Relaxed point defects in SrTe (Fm-3m)

Each is one defect in a periodic cell, named by the atoms that it adds and removes. Nearby atoms may have rearranged, and its site needn't be the most stable one. Unless it was free, the lattice is the bulk crystal's, which may come from another functional.

Rb in place of one Sr atom (RbSr26Te27, charge +1), relaxed in r2SCAN:
54
Lattice="10.059 0 -10.059 0 10.059 -10.059 10.059 10.059 0" pbc="T T T"
Te 9.331 10.056 -17.351
Te 13.329 13.356 -16.759
Sr 16.726 13.421 -16.729
Te 16.679 16.74 -16.68
Te 10.055 6.761 -13.512
Te 10.055 13.358 -13.511
Sr 13.407 6.703 -13.409
Sr 10.033 10.06 -13.36
Te 13.423 10.059 -13.427
Sr 13.408 13.415 -13.409
Te 13.409 16.769 -13.41
Sr 6.7 6.67 -13.348
Te 6.712 10.059 -13.251
Sr 6.7 13.45 -13.348
Te 16.758 13.356 -13.333
Te 10.113 3.491 -10.116
Sr 3.384 6.706 -10.059
Sr 10.098 6.723 -10.101
Te 13.51 6.76 -10.056
Te 10.111 10.06 -10.119
Sr 3.385 13.414 -10.06
Sr 10.097 13.398 -10.101
Te 13.51 13.358 -10.056
Te 10.111 16.629 -10.117
Sr 6.804 3.417 -9.972
Te 6.743 6.706 -10.013
Te 3.64 10.06 -10.034
Sr 6.816 10.06 -9.999
Sr 13.351 10.059 -10.037
Te 6.743 13.415 -10.012
Sr 6.804 16.704 -9.972
Te 17.349 10.062 -9.331
Sr 9.969 3.415 -6.807
Sr 3.471 10.06 -6.773
Sr 9.996 10.059 -6.823
Sr 9.969 16.701 -6.808
Sr 6.667 6.698 -6.67
Te 10.011 6.705 -6.747
Sr 13.346 6.67 -6.702
Te 3.269 6.763 -6.701
Te 6.698 10.059 -6.702
Te 13.249 10.059 -6.715
Te 10.011 13.413 -6.747
Sr 13.346 13.448 -6.702
Te 6.62 3.379 -6.621
Sr 16.353 10.059 -6.296
Te 10.031 10.059 -3.648
Sr 6.77 10.059 -3.474
Te 3.349 3.349 -3.352
Sr 10.057 6.705 -3.389
Sr 10.057 13.414 -3.389
Te 6.699 6.764 -3.275
Sr 13.362 10.059 -3.307
Rb 10.444 10.061 -0.39

Rb in place of one Sr atom (RbSr63Te64, charge -1), relaxed in r2SCAN:
128
Lattice="-13.412 0 13.412 0 13.412 13.412 -13.412 13.412 0" pbc="T T T"
Rb -0.001 0 -0.001
Sr -3.333 3.333 0
Sr -6.706 6.706 0
Sr -10.079 10.079 -0.001
Sr -3.335 0 3.334
Sr -0.001 3.333 3.332
Sr -13.413 10.079 3.332
Sr -10.08 13.412 3.332
Te -3.358 3.358 3.358
Te -6.706 6.706 3.354
Te -10.054 10.054 3.358
Te -13.413 13.412 3.502
Sr -6.707 0 6.706
Te -6.706 3.355 6.706
Sr -13.412 6.706 6.705
Te -10.058 6.706 6.706
Sr -6.706 6.707 6.706
Te -3.355 6.706 6.706
Sr 0 6.706 6.705
Te -13.413 10.049 6.711
Sr -16.762 10.062 6.704
Sr -10.063 10.062 6.704
Te -6.706 10.058 6.706
Te -16.775 13.412 6.712
Sr -13.413 13.412 6.745
Te -10.05 13.412 6.712
Sr -6.707 13.412 6.706
Sr -16.762 16.762 6.705
Te -13.412 16.775 6.711
Sr -10.062 16.762 6.704
Te -13.412 6.712 10.049
Te -20.112 13.412 10.049
Te -6.712 13.412 10.05
Te -13.412 20.113 10.049
Sr -10.078 0 10.078
Sr -13.412 3.333 10.078
Te -10.054 3.358 10.054
Sr -16.762 6.705 10.062
Sr -10.062 6.705 10.062
Te -6.706 6.706 10.058
Sr -20.119 10.062 10.062
Te -16.765 10.059 10.059
Sr -13.412 10.054 10.053
Te -10.059 10.059 10.059
Sr -6.705 10.062 10.062
Te -3.358 10.054 10.054
Sr 0 10.079 10.078
Sr -16.77 13.412 10.055
Te -13.412 13.412 10.074
Sr -10.054 13.412 10.053
Sr -3.333 13.412 10.079
Sr -20.119 16.762 10.062
Te -16.765 16.765 10.059
Sr -13.412 16.77 10.054
Te -10.059 16.765 10.059
Sr -6.705 16.762 10.062
Sr -16.762 20.119 10.062
Sr -10.062 20.119 10.062
Sr -10.078 3.333 13.411
Te -13.412 3.504 13.411
Te -16.775 6.712 13.412
Sr -13.412 6.747 13.411
Te -10.05 6.712 13.411
Sr -6.706 6.706 13.412
Te -20.112 10.049 13.412
Te -6.712 10.05 13.412
Sr -16.77 10.054 13.412
Te -13.412 10.075 13.412
Sr -10.054 10.054 13.412
Sr -3.333 10.079 13.412
Te -23.321 13.412 13.411
Sr -20.078 13.412 13.412
Te -16.749 13.412 13.412
Sr -13.412 13.412 13.411
Te -10.075 13.412 13.411
Sr -6.746 13.412 13.412
Te -3.503 13.412 13.413
Te -13.412 16.749 13.412
Te -20.112 16.775 13.412
Sr -16.77 16.77 13.412
Sr -10.054 16.77 13.412
Te -6.712 16.775 13.412
Te -16.775 20.112 13.412
Sr -13.412 20.078 13.411
Te -10.05 20.112 13.411
Te -13.412 23.321 13.411
Te -13.414 13.412 16.747
Sr -16.762 6.705 16.762
Te -13.412 6.712 16.774
Sr -10.063 6.705 16.761
Sr -20.12 10.062 16.762
Te -16.765 10.059 16.765
Sr -13.413 10.054 16.769
Te -10.059 10.059 16.765
Sr -6.705 10.062 16.762
Te -20.113 13.412 16.775
Sr -16.771 13.412 16.77
Sr -10.055 13.412 16.769
Te -6.713 13.412 16.774
Te -23.466 16.77 16.769
Sr -20.12 16.762 16.762
Te -16.765 16.765 16.765
Sr -13.412 16.77 16.769
Te -10.059 16.765 16.765
Sr -6.705 16.762 16.761
Te -20.118 20.118 16.766
Sr -16.762 20.119 16.762
Te -13.413 20.112 16.774
Sr -10.063 20.119 16.761
Te -16.77 23.466 16.77
Te -13.412 10.05 20.111
Sr -16.762 10.062 20.119
Sr -10.063 10.062 20.119
Te -16.776 13.412 20.112
Sr -13.413 13.412 20.076
Te -10.05 13.412 20.112
Te -20.118 16.766 20.118
Sr -16.762 16.762 20.119
Te -13.413 16.774 20.111
Sr -10.063 16.762 20.119
Te -23.47 20.118 20.118
Sr -20.118 20.118 20.118
Te -16.766 20.118 20.118
Te -20.118 23.469 20.118
Te -13.412 13.412 23.319
Te -16.77 16.77 23.466
Te -20.118 20.118 23.47
Te -23.466 23.466 23.465
